Relaxed structures from a DFT study of interstitial B at the Σ3 (111)[1-10] symmetric tilt grain boundary in CsCl-type RhAl

They can include metastable forms and reference structures, such as a clean host or a free molecule. Learned potentials proposed many of the starting structures, and made any amorphous part.

A periodic cell (Al56BRh56), relaxed in r2SCAN with the first 20 atoms held:
113
Lattice="8.4246 0 0 4.2123 7.2959 0 0 0 24.8671" pbc="T T T"
Rh 2.106 1.216 0
Rh 6.318 1.216 0
Rh 4.212 4.864 0
Rh 8.425 4.864 0
Al 0 0 1.223
Al 4.212 0 1.223
Al 2.106 3.648 1.223
Al 6.318 3.648 1.223
Rh 4.212 2.432 1.934
Rh 8.425 2.432 1.934
Rh 6.318 6.08 1.934
Rh 10.531 6.08 1.934
Rh 4.212 2.432 22.933
Rh 8.425 2.432 22.933
Rh 6.318 6.08 22.933
Rh 10.531 6.08 22.933
Al 0 0 23.644
Al 4.212 0 23.644
Al 2.106 3.648 23.644
Al 6.318 3.648 23.644
Al 2.106 1.215 2.694
Al 6.319 1.215 2.7
Al 4.212 4.863 2.7
Al 8.425 4.864 2.701
Rh 2.106 3.647 3.668
Rh 6.319 3.646 3.668
Rh 4.212 7.294 3.668
Rh 8.426 7.294 3.668
Al 4.214 2.43 4.464
Al 8.424 2.43 4.462
Al 6.319 6.076 4.462
Al 10.531 6.077 4.464
Rh 2.107 1.213 5.329
Rh 6.319 1.212 5.344
Rh 4.212 4.861 5.344
Rh 8.425 4.86 5.345
Al 2.107 3.646 6.196
Al 6.319 3.643 6.194
Al 4.211 7.29 6.194
Al 8.428 7.29 6.196
Rh 8.423 2.428 7.048
Rh 6.319 6.071 7.048
Rh 4.216 2.428 7.051
Rh 10.531 6.075 7.058
Al 2.106 1.209 7.862
Al 6.32 1.207 7.926
Al 4.212 4.859 7.925
Al 8.429 4.859 7.933
Rh 0.016 0.002 8.735
Rh 4.2 0.001 8.735
Rh 2.108 3.626 8.734
Rh 6.322 3.642 8.732
Al 4.228 2.432 9.687
Al 8.419 2.436 9.669
Al 6.327 6.059 9.668
Al 10.526 6.069 9.674
Rh 2.12 1.216 10.473
Rh 6.33 1.215 10.465
Rh 4.224 4.86 10.463
Rh 8.42 4.852 10.488
Al 6.304 3.631 11.187
Al 10.555 3.694 11.191
Al 8.483 7.28 11.191
Al 12.575 7.25 11.181
B 1.745 0.986 12.434
Rh 4.19 2.407 12.434
Rh 8.544 2.381 12.431
Rh 10.546 6.08 12.433
Rh 6.345 6.179 12.434
Al 6.306 3.63 13.68
Al 10.555 3.693 13.676
Al 12.576 7.249 13.686
Al 8.483 7.28 13.676
Rh 2.12 1.215 14.395
Rh 6.33 1.214 14.402
Rh 4.225 4.86 14.404
Rh 8.421 4.851 14.379
Al 4.228 2.431 15.18
Al 8.419 2.436 15.198
Al 6.327 6.059 15.198
Al 10.526 6.069 15.194
Rh 0.016 0.001 16.133
Rh 4.201 0.001 16.132
Rh 2.108 3.626 16.133
Rh 6.322 3.642 16.135
Al 6.32 1.207 16.941
Al 4.212 4.858 16.942
Al 8.43 4.859 16.934
Al 2.107 1.209 17.006
Rh 4.217 2.428 17.816
Rh 8.423 2.428 17.819
Rh 6.32 6.071 17.819
Rh 10.532 6.074 17.809
Al 2.107 3.646 18.672
Al 6.319 3.643 18.673
Al 4.211 7.29 18.673
Al 8.428 7.289 18.672
Rh 2.107 1.213 19.538
Rh 6.319 1.212 19.523
Rh 4.213 4.86 19.524
Rh 8.425 4.86 19.522
Al 4.214 2.43 20.403
Al 8.424 2.43 20.405
Al 6.319 6.075 20.405
Al 10.531 6.077 20.403
Rh 2.107 3.647 21.199
Rh 6.319 3.646 21.199
Rh 4.212 7.293 21.199
Rh 8.426 7.293 21.199
Al 2.107 1.215 22.173
Al 6.319 1.215 22.167
Al 4.212 4.863 22.167
Al 8.425 4.863 22.166

A periodic cell (Al56BRh56), relaxed in r2SCAN with the first 20 atoms held:
113
Lattice="8.4246 0 0 4.2123 7.2959 0 0 0 24.8671" pbc="T T T"
Rh 2.106 1.216 0
Rh 6.318 1.216 0
Rh 4.212 4.864 0
Rh 8.425 4.864 0
Al 0 0 1.223
Al 4.212 0 1.223
Al 2.106 3.648 1.223
Al 6.318 3.648 1.223
Rh 4.212 2.432 1.934
Rh 8.425 2.432 1.934
Rh 6.318 6.08 1.934
Rh 10.531 6.08 1.934
Rh 4.212 2.432 22.933
Rh 8.425 2.432 22.933
Rh 6.318 6.08 22.933
Rh 10.531 6.08 22.933
Al 0 0 23.644
Al 4.212 0 23.644
Al 2.106 3.648 23.644
Al 6.318 3.648 23.644
Al 2.106 1.215 2.693
Al 6.318 1.215 2.7
Al 4.212 4.864 2.7
Al 8.425 4.864 2.7
Rh 2.106 3.648 3.668
Rh 6.318 3.647 3.667
Rh 4.211 7.294 3.668
Rh 8.426 7.294 3.668
Al 4.214 2.431 4.462
Al 8.423 2.431 4.462
Al 6.318 6.076 4.462
Al 10.531 6.078 4.464
Rh 2.106 1.214 5.325
Rh 6.318 1.213 5.344
Rh 4.212 4.862 5.344
Rh 8.425 4.862 5.344
Al 2.106 3.648 6.194
Al 6.318 3.644 6.193
Al 4.209 7.291 6.194
Al 8.427 7.291 6.194
Rh 4.216 2.43 7.048
Rh 8.421 2.43 7.048
Rh 6.318 6.071 7.047
Rh 10.531 6.076 7.059
Al 2.106 1.211 7.849
Al 6.318 1.207 7.929
Al 4.209 4.861 7.928
Al 8.428 4.861 7.928
Rh 0.013 0.003 8.733
Rh 4.199 0.003 8.733
Rh 2.106 3.627 8.732
Rh 6.318 3.643 8.733
Al 4.227 2.434 9.674
Al 8.411 2.434 9.674
Al 6.318 6.057 9.672
Al 10.531 6.074 9.677
Rh 2.107 1.211 10.447
Rh 6.318 1.216 10.475
Rh 4.218 4.855 10.475
Rh 8.418 4.855 10.475
Al 6.318 3.64 11.187
Al 10.531 3.693 11.19
Al 8.469 7.264 11.189
Al 12.593 7.265 11.189
B 2.108 1.184 12.434
Rh 4.097 2.358 12.435
Rh 8.541 2.358 12.432
Rh 10.531 6.075 12.434
Rh 6.319 6.199 12.433
Al 6.319 3.639 13.68
Al 10.531 3.692 13.677
Al 8.469 7.264 13.678
Al 12.593 7.264 13.678
Rh 2.106 1.21 14.42
Rh 6.319 1.215 14.392
Rh 4.218 4.854 14.392
Rh 8.419 4.854 14.392
Al 4.227 2.434 15.193
Al 8.411 2.434 15.193
Al 6.319 6.057 15.195
Al 10.531 6.073 15.19
Rh 0.014 0.002 16.134
Rh 4.199 0.002 16.134
Rh 2.106 3.627 16.134
Rh 6.319 3.642 16.134
Al 6.319 1.207 16.938
Al 4.209 4.86 16.938
Al 8.428 4.861 16.939
Al 2.106 1.211 17.018
Rh 4.216 2.43 17.819
Rh 8.421 2.43 17.819
Rh 6.319 6.071 17.82
Rh 10.531 6.076 17.808
Al 2.106 3.648 18.673
Al 6.319 3.644 18.674
Al 4.209 7.29 18.673
Al 8.428 7.29 18.673
Rh 2.106 1.214 19.542
Rh 6.319 1.213 19.523
Rh 4.212 4.861 19.523
Rh 8.425 4.862 19.523
Al 4.214 2.431 20.405
Al 8.423 2.431 20.405
Al 6.318 6.076 20.405
Al 10.531 6.078 20.403
Rh 2.106 3.648 21.199
Rh 6.319 3.646 21.2
Rh 4.211 7.294 21.199
Rh 8.426 7.294 21.199
Al 2.106 1.215 22.174
Al 6.319 1.215 22.166
Al 4.212 4.864 22.166
Al 8.425 4.864 22.167

A slab (Al56BRh56), relaxed in r2SCAN with the first 20 atoms held:
113
Lattice="8.4246 0 0 4.2123 7.2959 0 0 0 36.31" pbc="T T F"
Rh 4.208 2.438 16.63
Rh 8.42 2.438 16.63
Rh 6.314 6.086 16.63
Rh 10.526 6.086 16.63
Al 4.208 0.006 17.323
Al 8.421 0.006 17.323
Al 6.314 3.654 17.323
Al 10.527 3.654 17.323
Rh 2.102 1.222 18.542
Rh 6.314 1.222 18.542
Rh 4.208 4.87 18.542
Rh 8.42 4.87 18.542
Al 4.208 0.006 19.759
Al 8.421 0.006 19.759
Al 6.314 3.654 19.759
Al 10.527 3.654 19.759
Rh 4.208 2.438 20.448
Rh 8.42 2.438 20.448
Rh 6.314 6.086 20.448
Rh 10.526 6.086 20.448
B 2.103 1.224 6.18
Rh 3.932 2.275 6.43
Rh 8.697 2.273 6.429
Rh 6.313 6.409 6.426
Rh 10.525 6.083 6.478
Al 6.314 3.651 7.059
Al 10.526 3.736 7.157
Al 8.494 7.256 7.159
Al 12.557 7.256 7.16
Rh 6.314 1.28 8.022
Rh 4.261 4.837 8.02
Rh 8.367 4.837 8.02
Rh 2.102 1.22 8.238
Al 4.225 2.446 8.876
Al 8.403 2.446 8.876
Al 6.314 6.063 8.874
Al 10.526 6.083 8.868
Rh 4.209 0.004 9.79
Rh 8.419 0.004 9.79
Rh 6.314 3.652 9.788
Rh 10.526 3.653 9.789
Al 6.314 1.219 10.569
Al 4.207 4.869 10.567
Al 8.421 4.869 10.567
Al 2.102 1.22 10.704
Rh 4.213 2.44 11.498
Rh 8.415 2.44 11.498
Rh 6.314 6.079 11.498
Rh 10.526 6.084 11.482
Al 4.214 0.001 12.321
Al 8.414 0.001 12.321
Al 6.314 3.652 12.317
Al 10.526 3.66 12.321
Rh 2.102 1.221 13.22
Rh 6.314 1.22 13.192
Rh 4.206 4.87 13.192
Rh 8.422 4.87 13.192
Al 4.211 2.439 14.076
Al 8.417 2.439 14.076
Al 6.314 6.081 14.076
Al 10.526 6.085 14.071
Rh 4.208 0.005 14.876
Rh 8.42 0.005 14.876
Rh 6.314 3.653 14.874
Rh 10.526 3.654 14.876
Al 2.102 1.222 15.849
Al 6.314 1.221 15.834
Al 4.207 4.87 15.834
Al 8.421 4.87 15.834
Al 2.102 1.222 21.248
Al 6.314 1.222 21.247
Al 4.208 4.87 21.247
Al 8.42 4.87 21.247
Rh 4.208 0.006 22.202
Rh 8.42 0.006 22.202
Rh 6.314 3.654 22.202
Rh 10.526 3.654 22.202
Al 4.208 2.438 23.013
Al 8.42 2.438 23.013
Al 6.314 6.086 23.013
Al 10.526 6.086 23.013
Rh 2.102 1.222 23.877
Rh 6.314 1.222 23.877
Rh 4.208 4.87 23.877
Rh 8.42 4.87 23.877
Al 4.208 0.006 24.753
Al 8.42 0.006 24.753
Al 6.314 3.654 24.754
Al 10.526 3.654 24.753
Rh 4.208 2.438 25.588
Rh 8.42 2.438 25.588
Rh 6.314 6.086 25.588
Rh 10.526 6.086 25.588
Al 2.102 1.222 26.476
Al 6.314 1.222 26.476
Al 4.208 4.87 26.476
Al 8.42 4.87 26.476
Rh 4.208 0.007 27.26
Rh 8.42 0.007 27.26
Rh 6.314 3.655 27.26
Rh 10.526 3.655 27.26
Al 4.208 2.439 28.316
Al 8.42 2.439 28.316
Al 6.314 6.087 28.316
Al 10.526 6.087 28.316
Rh 2.102 1.224 28.96
Rh 6.314 1.224 28.96
Rh 4.208 4.872 28.96
Rh 8.42 4.872 28.96
Al 4.208 0.007 29.818
Al 8.42 0.007 29.818
Al 6.314 3.655 29.819
Al 10.526 3.655 29.818
